Relaxed structures: Na2HOBr

Films of Na2HOBr with (010) faces were cut to different thicknesses. Each has the bulk's composition, and bare surfaces. Indices refer to the conventional cell of the ordered crystal (P21/m). The in-plane lattice was held at the bulk's, and all atoms relaxed.

Na2HOBr (P21/m), relaxed in r2SCAN+D4:
{"group": "P2_1/m", "cell": {"a": 6.194, "b": 3.738, "c": 7.437, "beta": 107.67}, "sites": [["Br", "2e", 0.3113, 0.25, 0.2008], ["H", "2e", 0.3458, 0.25, 0.7132], ["Na", "2e", 0.1916, 0.75, 0.4682], ["Na", "2e", 0.1931, 0.75, 0.8755], ["O", "2e", 0.1825, 0.25, 0.6728]]}

The (010) surface of Na2HOBr (P21/m), 3.7 Å film, relaxed in HSE06:
10
Lattice="7.5384 -0.0006 0 -1.9148 6.0225 0 0 0 14.8623" pbc="T T F"
H 1.722 0.129 5.776
Br 4.681 2.713 6.115
O 1.535 0.225 6.709
Na 2.68 4.64 6.958
Na -0.416 1.374 7.079
Na 6.04 4.648 7.783
Na 2.944 1.382 7.905
O 4.088 5.796 8.153
Br 0.943 3.309 8.747
H 3.902 5.893 9.086

The (010) surface of Na2HOBr (P21/m), 3.7 Å film, relaxed in PBEsol (doubtful: this method may have relaxed the cell to another structure than the given one):
10
Lattice="7.503 -0.0002 0 -1.9055 5.9051 0 0 0 14.8623" pbc="T T F"
H -0.044 5.892 5.851
Br 4.673 2.936 6.034
O 1.847 0.015 6.821
Na -0.396 1.325 6.965
Na 2.284 4.577 6.969
Na 3.313 1.327 7.894
Na 5.994 4.58 7.897
O 3.75 5.889 8.041
Br 0.925 2.969 8.828
H 5.642 0.012 9.011

The (010) surface of Na2HOBr (P21/m), 3.7 Å film, relaxed in r2SCAN (doubtful: this method may have relaxed the cell to another structure than the given one):
10
Lattice="7.4678 0.0054 0 -1.8921 5.9323 0 0 0 14.8623" pbc="T T F"
H -0.038 5.925 5.861
Br 4.653 2.954 6.037
O 1.844 0.015 6.822
Na -0.386 1.321 6.956
Na 2.262 4.613 6.954
Na 3.314 1.324 7.908
Na 5.962 4.616 7.906
O 3.732 5.923 8.04
Br 0.923 2.983 8.825
H 5.614 0.012 9.001

The (010) surface of Na2HOBr (P21/m), 3.7 Å film, relaxed in r2SCAN+D4 (doubtful: this method may have relaxed the cell to another structure than the given one):
10
Lattice="7.437 0.0081 0 -1.8821 5.8996 0 0 0 14.8623" pbc="T T F"
H -0.042 5.835 5.861
Br 4.639 2.968 6.032
O -0.039 5.901 6.82
Na -0.381 1.309 6.924
Na 2.246 4.587 6.966
Na 3.309 1.321 7.896
Na 5.936 4.599 7.939
O 5.594 0.007 8.043
Br 0.916 2.94 8.831
H 5.597 0.073 9.001

The (010) surface of Na2HOBr (P21/m), 5.6 Å film, relaxed in HSE06:
15
Lattice="7.5384 -0.0006 0 -1.9148 6.0225 0 0 0 16.7246" pbc="T T F"
H 0.742 4.679 5.923
Br 4.659 3.815 6.319
Na 6.372 0.614 6.656
O 0.85 5.219 6.703
Na 3.146 1.318 6.755
O 4.892 0.98 8.362
Br 0.791 1.846 8.362
H 5.055 1.929 8.362
Na -0.571 4.571 8.362
Na 2.328 4.755 8.362
Na 3.146 1.318 9.97
O 0.85 5.219 10.021
Na 6.372 0.614 10.068
Br 4.659 3.815 10.406
H 0.742 4.679 10.801

The (010) surface of Na2HOBr (P21/m), 5.6 Å film, relaxed in PBEsol:
15
Lattice="7.503 -0.0002 0 -1.9055 5.9051 0 0 0 16.7246" pbc="T T F"
H 0.743 4.527 5.916
Br 4.705 3.736 6.342
Na 6.276 0.659 6.64
Na 3.098 1.307 6.745
O 0.907 5.077 6.694
O 4.817 0.994 8.362
Br 0.766 1.777 8.362
H 4.985 1.959 8.362
Na -0.555 4.511 8.362
Na 2.362 4.637 8.362
Na 3.098 1.307 9.979
O 0.907 5.077 10.03
Na 6.276 0.659 10.085
Br 4.705 3.736 10.383
H 0.743 4.527 10.809

The (010) surface of Na2HOBr (P21/m), 5.6 Å film, relaxed in r2SCAN:
15
Lattice="7.4678 0.0054 0 -1.8921 5.9323 0 0 0 16.7246" pbc="T T F"
H 0.732 4.562 5.93
Br 4.68 3.757 6.323
Na 6.253 0.663 6.622
Na 3.089 1.318 6.75
O 0.897 5.117 6.693
O 4.802 0.975 8.362
Br 0.763 1.802 8.362
H 4.99 1.923 8.362
Na -0.556 4.536 8.362
Na 2.354 4.668 8.362
Na 3.089 1.318 9.975
O 0.897 5.117 10.032
Na 6.253 0.663 10.103
Br 4.68 3.757 10.402
H 0.732 4.562 10.794

The (010) surface of Na2HOBr (P21/m), 5.6 Å film, relaxed in r2SCAN+D4:
15
Lattice="7.437 0.0081 0 -1.8821 5.8996 0 0 0 16.7246" pbc="T T F"
H 0.729 4.524 5.93
Br 4.676 3.739 6.32
Na 6.214 0.676 6.613
Na 3.069 1.315 6.746
O 0.907 5.081 6.689
O 4.774 0.976 8.362
Br 0.756 1.788 8.362
H 4.964 1.923 8.362
Na -0.55 4.518 8.362
Na 2.357 4.638 8.362
Na 3.069 1.315 9.979
O 0.907 5.081 10.036
Na 6.214 0.676 10.111
Br 4.676 3.739 10.405
H 0.729 4.524 10.794

The (010) surface of Na2HOBr (P21/m), 7.4 Å film, relaxed in HSE06:
20
Lattice="7.5384 -0.0006 0 -1.9148 6.0225 0 0 0 18.5868" pbc="T T F"
H 2.151 5.099 5.729
Br 5.178 3.918 6.317
O 2.041 5.622 6.522
Na 6.099 0.64 6.831
Na 3.48 1.726 6.833
Na 0.059 4.836 7.492
Br 0.947 1.805 7.88
Na 2.788 4.966 8.589
O 4.809 1.228 8.812
H 5.161 2.12 8.837
H 0.462 3.902 9.75
O 0.815 4.794 9.775
Na 2.836 1.056 9.997
Br 4.677 4.217 10.707
Na 5.565 1.186 11.095
Na 2.143 4.296 11.754
Na -0.476 5.382 11.756
O 3.582 0.4 12.064
Br 0.446 2.104 12.269
H 3.472 0.923 12.858

The (010) surface of Na2HOBr (P21/m), 7.4 Å film, relaxed in PBEsol:
20
Lattice="7.503 -0.0002 0 -1.9055 5.9051 0 0 0 18.5868" pbc="T T F"
H 1.973 4.959 5.719
Br 5.054 3.836 6.33
O 1.901 5.489 6.527
Na 5.942 0.709 6.745
Na 3.281 1.695 6.851
Na -0.047 4.703 7.628
Br 0.794 1.715 8.017
Na 2.784 4.866 8.543
O 4.7 1.249 8.753
H 5.033 2.166 8.765
H 0.564 3.739 9.822
O 0.898 4.656 9.834
Na 2.814 1.039 10.044
Br 4.804 4.19 10.57
Na 5.644 1.202 10.959
Na 2.316 4.21 11.735
Na -0.345 5.196 11.842
O 3.696 0.416 12.059
Br 0.543 2.069 12.256
H 3.624 0.946 12.868

The (010) surface of Na2HOBr (P21/m), 7.4 Å film, relaxed in r2SCAN:
20
Lattice="7.4678 0.0054 0 -1.8921 5.9323 0 0 0 18.5868" pbc="T T F"
H 1.922 4.968 5.731
Br 5.032 3.838 6.305
O 1.875 5.501 6.527
Na 5.91 0.672 6.72
Na 3.274 1.688 6.852
Na -0.06 4.727 7.644
Br 0.786 1.72 8.012
Na 2.767 4.883 8.54
O 4.689 1.227 8.741
H 5.052 2.119 8.737
H 0.524 3.819 9.85
O 0.887 4.711 9.846
Na 2.808 1.054 10.047
Br 4.79 4.218 10.575
Na 5.636 1.211 10.943
Na 2.302 4.25 11.735
Na -0.335 5.266 11.867
O 3.701 0.436 12.06
Br 0.544 2.1 12.281
H 3.653 0.969 12.856

The (010) surface of Na2HOBr (P21/m), 7.4 Å film, relaxed in r2SCAN+D4:
20
Lattice="7.437 0.0081 0 -1.8821 5.8996 0 0 0 18.5868" pbc="T T F"
H 1.851 4.924 5.735
Br 4.988 3.811 6.296
O 1.823 5.458 6.532
Na 5.848 0.678 6.691
Na 3.208 1.675 6.856
Na -0.095 4.687 7.69
Br 0.738 1.691 8.054
Na 2.756 4.855 8.528
O 4.646 1.229 8.722
H 5.011 2.12 8.708
H 0.544 3.788 9.879
O 0.909 4.678 9.865
Na 2.798 1.053 10.059
Br 4.817 4.217 10.533
Na 5.65 1.221 10.897
Na 2.347 4.233 11.731
Na -0.293 5.23 11.896
O 3.732 0.45 12.055
Br 0.567 2.097 12.291
H 3.704 0.983 12.852
